Relaxed crystal structures

Li8SnO6 (R-3), relaxed in r2SCAN+rVV10:
{"group": "R-3", "cell": {"a": 5.424, "c": 15.198}, "sites": [["Li", "6c", 0, 0, 0.3446], ["Li", "18f", -0.0193, 0.3552, 0.1206], ["Sn", "3a", 0, 0, 0], ["O", "18f", -0.0123, 0.3045, 0.9188]]}

Li3BO3 (P63/m), relaxed in r2SCAN+rVV10:
{"group": "P6_3/m", "cell": {"a": 7.214, "c": 3.247}, "sites": [["Li", "6h", 0.6369, 0.6346, 0.25], ["B", "2c", "1/3", "2/3", 0.25], ["O", "6h", 0.3019, 0.4612, 0.25]]}

Li2SiO3 (Ama2), relaxed in r2SCAN+rVV10:
{"group": "Ama2", "cell": {"a": 5.058, "b": 7.167, "c": 7.761}, "sites": [["Li", "4b", 0.25, 0.1373, 0.836], ["Li", "4a", 0, 0, 0.4562], ["Si", "4b", 0.25, 0.881, 0.1082], ["O", "4a", 0, 0, 0.0116], ["O", "4b", 0.25, 0.8963, 0.3114], ["O", "4b", 0.25, 0.6636, 0.0667]]}

LiBO2 (I-42m), relaxed in r2SCAN+rVV10:
{"group": "I-42m", "cell": {"a": 9.798, "c": 4.366}, "sites": [["Li", "8i", 0.0887, 0.0887, 0.779], ["B", "8i", 0.1999, 0.1999, 0.316], ["O", "8i", 0.2178, 0.2178, 0.6335], ["O", "8i", 0.1091, 0.1091, 0.223]]}
